Relaxed surfaces of ZrTiPd (P4/nmm)

Miller indices refer to the conventional cell with roughly a = 3.2 Å, c = 10.4 Å. A slab's termination, or an adsorbate's site, needn't be the most stable one. Unless it was free, the lattice is the bulk crystal's, which may come from another functional.

A (103) slab (10 Pd, 10 Ti and 10 Zr atoms), relaxed in r2SCAN:
30
Lattice="3.1863 0 0 0 14.2887 0 0 0 24.8755" pbc="T T F"
Zr 2.39 7.699 7.567
Ti 2.39 2.929 7.738
Zr 0.797 10.383 7.726
Ti 0.797 0.564 7.826
Pd 0.797 5.24 7.767
Pd 2.39 12.729 8.076
Pd 0.797 3.003 9.796
Zr 2.39 5.522 9.971
Ti 2.39 0.854 10.089
Pd 2.39 10.591 10.134
Zr 0.797 8.196 10.154
Ti 0.797 12.822 10.161
Pd 0.797 0.922 12.298
Zr 2.39 3.357 12.284
Ti 0.797 10.681 12.414
Ti 2.39 13.001 12.462
Zr 0.797 6.036 12.592
Pd 2.39 8.47 12.578
Zr 2.39 1.197 14.722
Ti 2.39 10.859 14.715
Pd 0.797 13.091 14.741
Ti 0.797 8.538 14.786
Zr 0.797 3.871 14.904
Pd 2.39 6.39 15.079
Pd 0.797 10.952 16.799
Ti 2.39 8.828 17.05
Pd 2.39 4.153 17.108
Ti 0.797 6.464 17.138
Zr 2.39 13.299 17.15
Zr 0.797 1.694 17.308

A (110) slab (10 Pd, 10 Ti and 10 Zr atoms), relaxed in r2SCAN:
30
Lattice="4.5061 0 0 0 10.6204 0 0 0 24.0123" pbc="T T F"
Zr 2.253 1.198 7.488
Zr 0 9.423 7.488
Pd 0 3.027 7.604
Pd 2.253 7.594 7.604
Ti 2.253 4.421 7.68
Ti 0 6.199 7.68
Zr 0 1.045 9.668
Pd 2.253 2.918 9.736
Pd 0 7.703 9.736
Zr 2.253 9.575 9.668
Ti 0 4.473 9.805
Ti 2.253 6.147 9.805
Zr 2.253 1.06 12.006
Pd 0 2.872 12.006
Ti 2.253 4.448 12.006
Ti 0 6.172 12.006
Pd 2.253 7.748 12.006
Zr 0 9.56 12.006
Ti 0 4.473 14.207
Ti 2.253 6.147 14.207
Zr 0 1.045 14.344
Pd 2.253 2.918 14.276
Pd 0 7.703 14.276
Zr 2.253 9.575 14.344
Ti 2.253 4.421 16.332
Ti 0 6.199 16.332
Pd 0 3.027 16.408
Pd 2.253 7.594 16.408
Zr 2.253 1.198 16.524
Zr 0 9.423 16.524

A (213) slab (18 Pd, 18 Ti and 18 Zr atoms), relaxed in r2SCAN:
54
Lattice="7.1248 0 0 -1.425 11.4485 0 0 0 25.7997" pbc="T T F"
Zr 3.083 2.932 7.556
Pd 5.26 4.727 7.662
Zr 1.12 0.376 7.776
Ti 0.244 6.342 7.946
Ti 2.435 8.302 7.868
Pd 4.686 9.822 7.969
Pd 2.521 5.416 8.453
Zr 0.317 3.219 8.668
Zr 5.322 0.962 8.889
Ti -0.32 8.726 9.032
Ti 4.646 6.919 9.067
Pd 1.74 10.398 9.142
Zr 4.671 3.844 10.105
Zr 2.518 1.578 10.222
Ti 1.839 7.422 10.321
Ti 3.944 9.309 10.319
Pd -0.363 5.88 10.398
Pd -0.994 10.965 10.375
Zr 1.775 4.332 11.434
Zr 6.788 2.075 11.544
Pd 4.68 0.09 11.598
Pd 3.969 6.26 11.609
Ti 6.069 8.037 11.644
Ti 1.098 9.827 11.619
Pd 1.76 0.629 12.932
Zr 3.897 2.643 12.889
Zr 6.077 4.806 12.911
Pd 1.09 6.821 12.868
Ti 3.218 8.512 12.899
Ti 5.332 10.386 12.9
Pd 6.005 1.189 14.191
Pd 5.294 7.359 14.201
Ti 0.327 9.071 14.18
Ti 2.481 10.861 14.156
Zr 3.187 5.375 14.255
Zr 1.075 3.117 14.365
Pd 3.213 1.569 15.402
Pd 2.419 7.933 15.425
Ti 1.011 0.027 15.479
Ti 4.606 9.589 15.48
Zr 0.332 5.872 15.578
Zr 5.304 3.605 15.695
Ti 5.329 0.53 16.732
Pd -0.315 8.5 16.658
Ti 1.745 10.172 16.768
Zr 4.652 6.488 16.91
Zr 2.533 4.23 17.132
Pd 0.329 2.033 17.346
Pd 3.864 9.076 17.831
Ti 2.606 1.107 17.854
Ti -1.01 10.596 17.931
Zr 1.73 7.073 18.024
Pd 4.715 2.722 18.137
Zr -0.233 4.518 18.244

A (001) slab (4 Pd, 4 Ti and 4 Zr atoms), relaxed in r2SCAN with the first 6 atoms held:
12
Lattice="3.1863 0 0 0 6.3726 0 0 0 25.6204" pbc="T T F"
Ti 0.797 0.797 10.694
Ti 0.797 3.983 10.694
Pd 2.39 2.39 12.209
Pd 2.39 5.576 12.209
Zr 0.797 0.797 14.079
Zr 0.797 3.983 14.079
Pd 0.797 3.983 7.664
Ti 2.39 2.386 9.019
Ti 2.39 5.58 9.019
Zr 2.39 2.394 16.219
Zr 2.39 5.572 16.219
Pd 0.797 0.797 17.809

A (221) slab (20 Pd, 20 Ti and 20 Zr atoms), relaxed in r2SCAN:
60
Lattice="4.5061 0 0 2.2531 21.36 0 0 0 25.9735" pbc="T T F"
Zr 4.506 1.119 7.793
Pd 2.253 2.869 7.908
Ti 4.506 4.28 8.055
Ti 2.253 6.075 8.217
Pd 4.506 7.466 8.258
Zr 2.253 9.285 8.322
Zr 4.506 11.651 8.553
Pd 2.253 13.441 8.904
Ti 4.506 14.825 9.172
Zr 2.253 19.751 9.347
Ti 2.253 16.591 9.433
Pd 4.506 17.976 9.47
Zr 2.253 0.494 9.684
Pd 4.506 2.669 10.036
Ti 2.253 4.13 10.156
Ti 4.506 5.815 10.325
Pd 2.253 7.359 10.413
Zr 4.506 9.216 10.519
Zr 2.253 11.264 10.739
Pd 4.506 13.043 11.016
Ti 2.253 14.599 11.269
Ti 4.506 16.263 11.471
Pd 2.253 17.896 11.7
Zr 4.506 0.379 11.816
Zr 4.506 19.603 11.797
Pd 2.253 2.356 12.132
Ti 4.506 3.901 12.352
Ti 2.253 5.608 12.523
Pd 4.506 7.184 12.678
Zr 2.253 8.944 12.865
Zr 4.506 10.99 13.109
Pd 2.253 12.75 13.296
Ti 4.506 14.326 13.45
Ti 2.253 16.033 13.621
Pd 4.506 17.578 13.842
Zr 2.253 0.332 14.177
Zr 2.253 19.555 14.158
Pd 4.506 2.038 14.274
Ti 2.253 3.672 14.503
Ti 4.506 5.335 14.704
Pd 2.253 6.891 14.957
Zr 4.506 8.67 15.235
Zr 2.253 10.718 15.454
Pd 4.506 12.575 15.56
Ti 2.253 14.119 15.649
Ti 4.506 15.804 15.817
Pd 2.253 17.265 15.938
Zr 4.506 19.44 16.29
Pd 2.253 1.958 16.504
Ti 4.506 3.343 16.541
Zr 4.506 0.183 16.627
Ti 2.253 5.109 16.802
Pd 4.506 6.493 17.07
Zr 2.253 8.283 17.42
Zr 4.506 10.649 17.651
Pd 2.253 12.468 17.716
Ti 4.506 13.859 17.757
Ti 2.253 15.654 17.918
Pd 4.506 17.065 18.066
Zr 2.253 18.815 18.18

A (111) slab (12 Pd, 12 Ti and 12 Zr atoms), relaxed in r2SCAN:
36
Lattice="4.5061 0 0 2.2531 10.8568 0 0 0 27.7736" pbc="T T F"
Zr 4.506 0.986 7.786
Pd 2.253 2.708 8.126
Ti 4.506 4.116 8.416
Ti 2.253 5.842 8.877
Pd 4.506 7.176 8.857
Zr 2.253 8.956 8.983
Zr 2.253 0.145 9.593
Pd 4.506 2.257 10.189
Ti 2.253 3.675 10.509
Ti 4.506 5.321 10.863
Pd 2.253 6.838 11.272
Zr 4.506 8.505 11.365
Zr 2.253 10.609 11.695
Pd 2.253 1.712 12.264
Ti 4.506 3.186 12.651
Ti 2.253 4.866 13.031
Pd 4.506 6.451 13.388
Zr 2.253 8.194 13.784
Zr 4.506 10.247 13.99
Pd 4.506 1.133 14.386
Ti 2.253 2.718 14.742
Ti 4.506 4.398 15.122
Pd 2.253 5.871 15.509
Zr 4.506 7.831 16.079
Zr 2.253 9.936 16.408
Pd 2.253 0.746 16.501
Ti 4.506 2.262 16.911
Ti 2.253 3.909 17.264
Pd 4.506 5.327 17.584
Zr 2.253 7.438 18.181
Zr 4.506 9.485 18.791
Pd 4.506 0.408 18.916
Ti 2.253 1.742 18.896
Ti 4.506 3.468 19.358
Pd 2.253 4.876 19.648
Zr 4.506 6.598 19.988

A (322) slab (26 Pd, 26 Ti and 26 Zr atoms), relaxed in r2SCAN:
78
Lattice="11.4884 0 0 -2.6512 10.7665 0 0 0 26.1724" pbc="T T F"
Ti 8.651 6.422 7.829
Zr 6.451 1.596 7.887
Pd -0.585 7.903 7.879
Zr 1.707 9.923 7.92
Pd 8.603 3.473 8.136
Ti -0.713 4.902 8.479
Ti 1.554 6.74 8.596
Zr 10.843 1.757 8.742
Zr 5.865 10.07 8.704
Pd 3.765 8.148 8.759
Pd 1.449 3.592 9.062
Zr 3.658 1.784 9.331
Ti 3.761 4.93 9.409
Ti 5.997 6.725 9.363
Pd 8.097 8.361 9.439
Zr -1.031 10.261 9.423
Pd 5.987 3.683 9.484
Ti 8.196 5.207 10.122
Ti -1.105 6.995 10.192
Zr 8.245 1.943 10.421
Pd 1.157 8.49 10.398
Zr 3.321 10.625 10.362
Pd 10.467 3.794 10.825
Ti 1.097 5.407 10.915
Ti 3.356 7.081 11.046
Pd 5.536 8.655 11.118
Zr 7.724 10.592 11.18
Zr 1.102 1.892 11.398
Pd 3.175 3.846 11.668
Ti 5.566 5.477 11.752
Ti 7.743 7.304 11.885
Pd -1.456 8.988 11.943
Zr 3.424 0.096 12.046
Zr 5.499 2.393 12.117
Pd 7.867 3.976 12.508
Ti 9.944 5.711 12.624
Ti 0.669 7.445 12.74
Pd 2.905 8.976 12.871
Zr 7.657 0.263 12.966
Zr 10.018 2.203 13.206
Pd 0.63 4.257 13.302
Ti 2.866 5.788 13.432
Ti 5.08 7.522 13.548
Pd 7.157 9.256 13.665
Zr 0.687 0.074 14.056
Zr 2.762 2.37 14.126
Pd 4.991 4.245 14.229
Ti 7.28 5.929 14.287
Ti 9.458 7.756 14.42
Pd 0.36 9.387 14.505
Zr 5.084 0.574 14.775
Zr 7.3 2.64 14.992
Pd 9.487 4.578 15.054
Ti 0.179 6.152 15.127
Ti 2.438 7.826 15.257
Pd 4.556 9.439 15.348
Zr 9.429 0.523 15.752
Zr 0.214 2.608 15.81
Pd 2.378 4.743 15.775
Ti 4.64 6.238 15.98
Ti 6.828 8.026 16.051
Zr 4.566 2.972 16.749
Pd 6.926 4.872 16.734
Pd 9.036 9.55 16.688
Zr 2.528 0.682 16.841
Ti 9.027 6.508 16.809
Ti -0.226 8.303 16.764
Pd 2.086 9.64 17.111
Zr 6.832 0.709 17.431
Pd -0.23 5.084 17.414
Zr 9.159 3.162 17.468
Ti 1.981 6.493 17.577
Ti 4.248 8.331 17.694
Pd 6.42 9.76 18.036
Zr 11.223 0.871 18.286
Zr 1.827 3.31 18.252
Pd 4.12 5.329 18.293
Ti 6.373 6.811 18.343

A (212) slab (18 Pd, 18 Ti and 18 Zr atoms), relaxed in r2SCAN:
54
Lattice="7.1248 0 0 1.425 10.9961 0 0 0 27.1336" pbc="T T F"
Ti 1.108 6.863 7.879
Zr 6.067 2.042 8.059
Pd 3.286 8.389 8.078
Zr 5.367 10.442 8.088
Pd 0.921 4.065 8.36
Ti 3.136 5.343 9.038
Ti 5.371 7.195 9.058
Zr 3.126 2.219 9.171
Zr 2.488 10.919 9.247
Pd 7.419 8.869 9.266
Pd 5.355 4.177 9.497
Ti 7.481 5.836 10.202
Ti 2.522 7.666 10.367
Zr 5.353 0.449 10.57
Pd 4.726 9.263 10.557
Zr 0.418 2.656 10.746
Pd 2.465 4.582 11.387
Ti 4.668 6.213 11.495
Ti 6.787 8.064 11.691
Pd 1.824 9.792 11.822
Zr 2.543 0.771 11.968
Zr 4.629 3.022 12.175
Pd 6.816 4.833 12.639
Ti 1.787 6.61 12.851
Ti 3.925 8.457 12.999
Pd 6.045 10.166 13.196
Zr 6.753 1.169 13.377
Zr 1.797 3.263 13.757
Pd 3.93 5.262 13.938
Ti 6.05 6.971 14.135
Ti 8.188 8.818 14.282
Pd 3.159 10.595 14.494
Zr 3.921 1.41 14.958
Zr 6.007 3.661 15.166
Pd 1.026 5.636 15.311
Ti 3.188 7.363 15.442
Ti 5.307 9.215 15.639
Pd 7.51 10.846 15.747
Zr 1.007 1.775 16.387
Zr 3.197 3.982 16.563
Pd 5.249 6.165 16.577
Ti 7.453 7.762 16.766
Ti 2.494 9.592 16.931
Pd 3.195 0.255 17.637
Zr 7.487 4.509 17.887
Pd 2.556 6.559 17.868
Zr 5.423 2.213 17.962
Ti 4.604 8.233 18.076
Ti 6.839 10.085 18.096
Pd 0.504 0.366 18.774
Zr 4.608 4.986 19.046
Zr 2.483 2.39 19.075
Pd 6.689 7.039 19.056
Ti 1.742 8.565 19.254

A (001) slab (2 Pd, 2 Ti and 2 Zr atoms), relaxed in r2SCAN:
6
Lattice="3.1863 0 0 0 3.1863 0 0 0 23.4496" pbc="T T F"
Zr 2.39 2.39 7.528
Pd 0.797 0.797 9.352
Ti 2.39 2.39 10.88
Ti 0.797 0.797 12.569
Pd 2.39 2.39 14.097
Zr 0.797 0.797 15.922

A (214) slab (18 Pd, 18 Ti and 18 Zr atoms), relaxed in r2SCAN:
54
Lattice="7.1248 0 0 2.8499 12.0533 0 0 0 25.9013" pbc="T T F"
Zr 9.485 11.513 7.804
Pd 7.494 9.527 8.029
Ti 5.259 8.059 8.109
Zr 6.045 2.506 8.189
Pd 8.136 4.458 8.291
Ti 3.14 6.126 8.409
Zr 3.884 0.295 8.624
Pd 5.39 5.152 9.052
Pd 4.586 10.297 9.112
Ti 2.537 8.564 9.221
Zr 3.244 3.241 9.437
Ti 7.485 6.788 9.449
Zr 1.104 1.017 9.805
Ti 6.786 9.321 10.411
Pd 9.004 10.907 10.362
Ti 4.693 7.412 10.649
Zr 7.467 3.893 10.817
Pd 2.469 5.861 10.925
Zr 5.386 1.607 11.06
Pd 6.093 11.648 11.425
Ti 3.961 9.952 11.634
Ti 8.915 8.177 11.876
Zr 4.639 4.494 12.135
Pd 6.83 6.422 12.073
Zr 2.493 2.29 12.331
Pd 0.36 0.292 12.642
Ti 8.171 10.67 12.847
Ti 6.079 8.796 13.054
Pd 3.915 7.121 13.259
Zr 1.782 5.123 13.57
Pd 4.57 0.99 13.828
Zr 6.76 2.919 13.766
Ti 5.335 11.289 14.026
Ti 3.164 9.514 14.267
Pd 8.156 7.818 14.477
Zr 6.014 5.805 14.841
Pd 1.806 1.552 14.977
Zr 3.933 3.519 15.084
Ti 6.707 0.001 15.252
Pd 5.245 8.558 15.54
Ti 7.464 10.144 15.491
Zr 3.171 6.396 16.096
Ti 3.915 0.624 16.452
Zr 1.031 4.171 16.465
Ti 4.588 10.902 16.68
Pd 6.01 2.26 16.85
Pd 2.539 9.168 16.789
Zr 7.516 7.118 17.277
Ti 1.135 1.287 17.492
Pd 3.263 2.955 17.61
Zr 5.354 4.906 17.712
Ti 8.991 11.406 17.792
Pd 6.756 9.939 17.873
Zr 4.765 7.953 18.097

A (322) slab (26 Pd, 26 Ti and 26 Zr atoms), relaxed in r2SCAN:
78
Lattice="11.4884 0 0 -2.6512 10.7665 0 0 0 26.2531" pbc="T T F"
Zr 8.178 2.097 7.664
Pd 10.496 3.692 7.911
Ti 1.045 5.445 8.06
Ti 3.243 7.339 8.337
Pd 5.652 8.522 8.265
Zr 7.707 10.565 8.252
Zr 1.156 2.127 8.4
Pd 3.199 4.09 8.572
Ti 5.494 5.47 8.884
Ti 7.751 7.296 8.955
Pd 7.803 4.383 9.054
Pd -1.568 8.884 9.074
Zr 5.496 2.327 9.203
Zr 0.812 10.65 9.182
Ti 10.003 5.665 9.68
Zr 7.548 0.069 9.805
Ti 0.66 7.433 9.768
Zr 9.948 2.188 10.108
Pd 2.795 8.949 10.202
Pd 0.681 4.277 10.31
Ti 2.874 5.813 10.516
Ti 5.102 7.547 10.64
Pd 7.268 9.224 10.647
Zr 0.749 0.23 10.82
Zr 2.884 2.476 10.931
Pd 5.133 4.377 11.211
Ti 7.339 5.977 11.289
Ti 9.516 7.775 11.43
Pd 0.296 9.353 11.68
Zr 5.106 0.565 11.78
Zr 7.372 2.603 11.756
Pd 9.542 4.585 12.005
Ti 0.215 6.124 12.196
Ti 2.432 7.786 12.441
Pd 4.58 9.449 12.539
Zr 9.429 0.446 12.596
Zr 0.169 2.657 12.709
Pd 2.377 4.58 12.899
Ti 4.647 6.235 13.099
Ti 6.841 8.013 13.154
Pd -2.377 9.669 13.354
Zr 2.482 0.825 13.544
Zr 4.711 3.035 13.657
Pd 6.908 4.799 13.714
Ti 9.056 6.462 13.812
Ti -0.215 8.124 14.057
Pd 1.947 9.663 14.248
Zr 6.767 0.879 14.497
Zr 9.034 2.916 14.473
Pd -0.296 4.896 14.573
Ti 1.972 6.473 14.823
Ti 4.15 8.271 14.964
Pd 6.355 9.871 15.042
Zr -0.233 1.006 15.322
Zr 1.902 3.252 15.434
Pd 4.22 5.024 15.606
Ti 6.386 6.701 15.613
Ti 8.614 8.435 15.737
Pd -0.681 9.971 15.943
Zr 4.192 1.293 16.145
Pd 8.694 5.299 16.051
Zr 6.592 3.413 16.448
Ti -0.66 6.815 16.485
Ti 1.485 8.583 16.573
Zr 8.644 1.155 17.05
Zr -0.812 3.598 17.071
Pd 1.568 5.365 17.179
Pd 3.685 9.865 17.199
Ti 3.738 6.952 17.298
Ti 5.994 8.778 17.369
Pd 8.289 10.158 17.681
Zr 1.496 1.355 17.853
Ti 8.246 6.909 17.916
Zr 3.781 3.683 18.001
Pd 5.836 5.727 17.988
Ti -1.045 8.804 18.193
Pd 0.993 10.556 18.342
Zr 5.962 1.385 18.589

A (115) slab (14 Pd, 14 Ti and 14 Zr atoms), relaxed in r2SCAN with the first 16 atoms held:
42
Lattice="4.5061 0 0 2.2531 15.4823 0 0 0 25.4952" pbc="T T F"
Pd 2.253 11.772 11.034
Zr 2.253 5.721 11.185
Zr 2.253 8.85 11.219
Pd 2.253 2.799 11.37
Ti 2.253 0.12 11.813
Ti 4.506 12.811 12.137
Pd 4.506 10.133 12.58
Zr 4.506 4.082 12.731
Zr 4.506 7.21 12.765
Pd 4.506 1.159 12.915
Ti 2.253 13.963 13.359
Ti 2.253 11.172 13.682
Pd 2.253 8.493 14.125
Zr 2.253 2.442 14.276
Zr 2.253 5.571 14.31
Pd 4.506 15.002 14.461
Ti 4.506 1.89 7.649
Zr 2.253 8.885 8.072
Pd 2.253 14.873 8.183
Zr 2.253 12.007 8.328
Pd 2.253 6.052 8.529
Ti 2.253 3.275 8.884
Ti 2.253 0.513 9.043
Pd 4.506 4.342 9.316
Zr 4.506 10.315 9.547
Pd 4.506 13.274 9.502
Zr 4.506 7.255 9.624
Ti 4.506 1.752 10.285
Ti 2.253 14.412 10.63
Ti 4.506 12.362 14.866
Ti 4.506 9.539 15.21
Zr 4.506 0.976 15.948
Zr 4.506 4.037 15.871
Pd 2.253 13.5 15.993
Pd 4.506 6.949 16.179
Ti 2.253 10.779 16.453
Ti 2.253 8.017 16.611
Pd 2.253 5.24 16.966
Zr 4.506 14.767 17.167
Pd 4.506 11.902 17.312
Zr 2.253 2.407 17.423
Ti 4.506 9.402 17.846

A (321) slab (26 Pd, 26 Ti and 26 Zr atoms), relaxed in r2SCAN:
78
Lattice="11.4884 0 0 4.4186 10.6571 0 0 0 26.399" pbc="T T F"
Pd 12.244 2.883 7.661
Zr 9.836 0.943 7.88
Zr 11.974 9.25 8.019
Ti 12.175 5.722 8.113
Ti 10.033 3.978 8.371
Pd 7.746 2.67 8.51
Pd 10.014 7.184 8.462
Zr 5.561 0.884 8.612
Ti 7.793 5.798 8.832
Pd 3.324 2.603 9.049
Zr 7.744 9.074 8.956
Ti 5.524 3.948 9.192
Zr 1.037 0.7 9.436
Pd 5.621 7.15 9.359
Zr 14.918 9.055 9.447
Ti 3.246 5.725 9.704
Pd 12.663 7.465 9.871
Ti 12.605 3.896 9.985
Zr 8.203 0.411 10.378
Pd 10.333 2.478 10.417
Ti 10.432 5.641 10.513
Zr 10.275 9.124 10.615
Ti 8.173 3.932 10.786
Pd 8.154 7.055 11.003
Pd 6.065 2.229 11.077
Zr 3.716 0.633 11.158
Ti 5.939 5.541 11.33
Zr 5.993 9.068 11.511
Ti 3.716 3.783 11.588
Pd 1.381 2.148 11.938
Pd 3.79 7.161 11.86
Zr 10.745 0.262 12.103
Ti 13.033 5.521 12.203
Zr 13.022 8.733 12.393
Ti 10.824 3.808 12.581
Pd 8.618 2.19 12.828
Pd 10.713 7.076 12.766
Zr 6.468 0.2 13.125
Ti 8.599 5.45 13.069
Ti 6.424 3.668 13.33
Zr 8.555 8.919 13.274
Pd 4.31 2.042 13.633
Pd 6.406 6.929 13.571
Ti 4.199 5.31 13.818
Zr 2.001 0.385 14.006
Ti 1.99 3.598 14.196
Zr 4.278 8.856 14.296
Pd 11.233 1.957 14.539
Pd 13.642 6.97 14.461
Ti 11.308 5.335 14.811
Zr 9.03 0.05 14.888
Ti 9.084 3.577 15.069
Zr 11.307 8.485 15.241
Pd 8.958 6.89 15.322
Pd 6.869 2.063 15.396
Ti 6.851 5.186 15.613
Zr 9.167 10.651 15.784
Ti 4.591 3.477 15.886
Pd 4.69 6.64 15.982
Zr 6.82 8.707 16.021
Ti 2.419 5.222 16.414
Pd 2.36 1.654 16.528
Ti 11.778 3.393 16.695
Zr 0.105 0.063 16.952
Pd 9.402 1.968 17.04
Zr 13.986 8.418 16.963
Ti 9.5 5.17 17.207
Pd 11.699 6.516 17.35
Zr 7.279 0.045 17.443
Ti 7.23 3.321 17.567
Zr 9.462 8.234 17.787
Pd 5.01 1.935 17.937
Pd 7.278 6.448 17.889
Ti 4.99 5.14 18.028
Ti 2.848 3.397 18.286
Zr 7.468 10.526 18.38
Zr 5.188 8.175 18.519
Pd 2.779 6.235 18.738

A (213) slab (18 Pd, 18 Ti and 18 Zr atoms), relaxed in r2SCAN:
54
Lattice="7.1248 0 0 -1.425 11.4485 0 0 0 26.8632" pbc="T T F"
Zr 2.353 11.206 7.847
Ti 5.363 7.656 7.909
Pd 0.406 9.153 7.929
Zr 3.252 2.8 8.542
Zr 1.057 0.503 8.72
Pd 5.248 4.873 8.771
Pd 4.563 9.807 9.026
Ti 2.53 8.12 9.057
Ti 0.299 6.321 9.223
Zr 0.328 3.321 9.802
Pd 2.515 5.157 9.9
Zr 5.379 1.066 9.991
Ti 4.645 6.882 10.336
Ti -0.345 8.747 10.283
Pd 1.851 10.323 10.328
Zr 2.519 1.59 11.267
Zr 4.64 3.816 11.309
Pd -1.003 10.981 11.45
Ti 3.945 9.296 11.528
Ti 1.813 7.426 11.577
Pd -0.37 5.76 11.667
Zr 6.787 2.123 12.643
Pd 4.618 0.162 12.736
Zr 1.797 4.324 12.688
Ti 1.064 9.839 12.792
Pd 3.959 6.227 12.889
Ti 6.063 7.982 12.868
Pd 1.74 0.69 13.974
Ti 5.337 10.384 13.995
Pd 1.082 6.755 14.127
Ti 3.211 8.527 14.072
Zr 3.902 2.594 14.175
Zr 6.037 4.795 14.221
Pd 6.07 1.157 15.196
Ti 0.33 9.07 15.335
Ti 2.462 10.939 15.286
Pd 5.278 7.385 15.413
Zr 1.06 3.101 15.554
Zr 3.181 5.328 15.596
Ti 1.055 0.035 16.527
Pd 2.424 8.043 16.535
Ti 4.62 9.618 16.581
Zr 0.321 5.851 16.872
Pd 3.185 1.76 16.963
Zr 5.372 3.596 17.061
Ti 5.401 0.596 17.64
Pd -0.288 8.559 17.837
Ti 1.745 10.246 17.807
Pd 0.452 2.044 18.092
Zr 4.643 6.414 18.143
Zr 2.448 4.117 18.321
Pd 3.869 9.213 18.935
Zr 1.922 7.159 19.016
Ti -1.088 10.709 18.954

A (321) slab (26 Pd, 26 Ti and 26 Zr atoms), relaxed in r2SCAN:
78
Lattice="11.4884 0 0 4.4186 10.6571 0 0 0 26.1885" pbc="T T F"
Zr 11.916 9.12 7.589
Pd 7.581 2.775 7.948
Ti 9.835 4.181 7.88
Pd 10.029 7.086 7.919
Zr 5.379 0.776 8.162
Zr 7.909 8.913 8.26
Ti 7.724 5.893 8.481
Ti 5.505 4.073 8.599
Pd 5.501 7.282 8.555
Pd 3.306 2.645 8.916
Zr 1.188 0.659 9.023
Zr 14.698 9.04 9.13
Ti 3.375 5.871 9.216
Pd 12.605 7.038 9.25
Ti 12.579 4.079 9.374
Zr 8.226 0.623 9.648
Pd 10.515 2.459 9.671
Ti 10.357 5.657 10.027
Zr 10.418 9.057 10.109
Ti 8.147 3.88 10.255
Pd 5.884 2.315 10.461
Zr 3.686 0.31 10.663
Pd 8.228 7.215 10.684
Ti 5.96 5.578 10.82
Zr 5.929 8.789 10.855
Ti 3.733 3.906 11.099
Pd 1.532 2.36 11.296
Pd 3.691 7.144 11.429
Zr 10.844 0.262 11.545
Ti 12.985 5.567 11.636
Zr 12.975 8.918 11.826
Ti 10.825 3.744 11.948
Pd 8.649 2.077 12.216
Pd 10.754 7.027 12.323
Zr 6.413 0.365 12.466
Ti 8.607 5.37 12.57
Ti 6.383 3.657 12.798
Zr 8.656 8.872 12.903
Pd 4.14 2.063 13.037
Pd 6.465 6.982 13.152
Zr 1.948 0.173 13.286
Ti 4.222 5.388 13.39
Ti 1.998 3.675 13.619
Zr 4.192 8.68 13.722
Pd 11.339 2.018 13.865
Pd 13.444 6.968 13.972
Ti 11.268 5.301 14.24
Zr 9.118 0.127 14.363
Ti 9.109 3.478 14.553
Zr 11.249 8.783 14.644
Pd 6.913 1.9 14.759
Pd 9.073 6.685 14.892
Ti 6.872 5.139 15.09
Zr 4.676 0.256 15.334
Ti 4.645 3.467 15.369
Pd 2.377 1.83 15.504
Zr 6.918 8.734 15.525
Pd 4.72 6.73 15.728
Ti 2.458 5.164 15.933
Zr 4.606 10.645 16.08
Ti 11.736 3.388 16.162
Pd 11.578 6.586 16.517
Zr 13.867 8.422 16.54
Ti 9.514 4.966 16.815
Pd 9.488 2.007 16.939
Ti 7.23 3.174 16.972
Zr 7.396 0.005 17.059
Zr 9.417 8.386 17.165
Pd 7.299 6.4 17.273
Pd 5.104 1.763 17.633
Ti 5.1 4.972 17.59
Ti 2.881 3.152 17.707
Zr 2.696 0.132 17.928
Zr 5.226 8.269 18.027
Pd 3.024 6.27 18.24
Pd 12.064 1.959 18.27
Ti 12.258 4.864 18.308
Zr 14.596 10.582 18.6

A (221) slab (20 Pd, 20 Ti and 20 Zr atoms), relaxed in r2SCAN:
60
Lattice="4.5061 0 0 2.2531 21.36 0 0 0 26.0254" pbc="T T F"
Ti 4.506 5.758 7.815
Pd 2.253 7.285 7.847
Zr 4.506 8.988 7.888
Zr 2.253 11.402 8.082
Pd 4.506 13.173 8.387
Ti 2.253 14.548 8.649
Ti 4.506 16.326 8.797
Pd 2.253 17.735 8.897
Zr 4.506 19.589 8.98
Zr 4.506 0.622 9.139
Pd 2.253 2.342 9.382
Ti 4.506 3.792 9.688
Ti 2.253 5.428 9.74
Pd 4.506 6.985 9.964
Zr 2.253 8.944 10.058
Zr 4.506 11.022 10.266
Pd 2.253 12.814 10.537
Ti 4.506 14.396 10.743
Ti 2.253 16.075 10.914
Pd 4.506 17.605 10.993
Zr 2.253 19.57 11.125
Zr 2.253 0.301 11.329
Pd 4.506 2.025 11.65
Ti 2.253 3.589 11.829
Ti 4.506 5.273 12
Pd 2.253 6.843 12.114
Zr 4.506 8.645 12.335
Zr 2.253 10.741 12.625
Pd 4.506 12.579 12.785
Ti 2.253 14.147 12.929
Ti 4.506 15.873 13.096
Pd 2.253 17.441 13.24
Zr 4.506 19.279 13.4
Zr 4.506 0.015 13.691
Pd 2.253 1.817 13.911
Ti 4.506 3.387 14.026
Ti 2.253 5.07 14.197
Pd 4.506 6.635 14.376
Zr 2.253 8.359 14.697
Zr 4.506 10.45 14.9
Pd 2.253 12.415 15.033
Ti 4.506 13.945 15.111
Ti 2.253 15.623 15.282
Pd 4.506 17.206 15.489
Zr 2.253 18.998 15.759
Zr 4.506 21.076 15.967
Pd 4.506 1.675 16.062
Ti 2.253 3.232 16.286
Ti 4.506 4.868 16.338
Pd 2.253 6.318 16.643
Zr 4.506 8.038 16.886
Zr 2.253 10.431 17.045
Pd 4.506 12.285 17.128
Ti 2.253 13.694 17.228
Ti 4.506 15.472 17.376
Pd 2.253 16.847 17.638
Zr 4.506 18.618 17.943
Zr 2.253 21.032 18.138
Pd 2.253 1.375 18.178
Ti 4.506 2.902 18.21
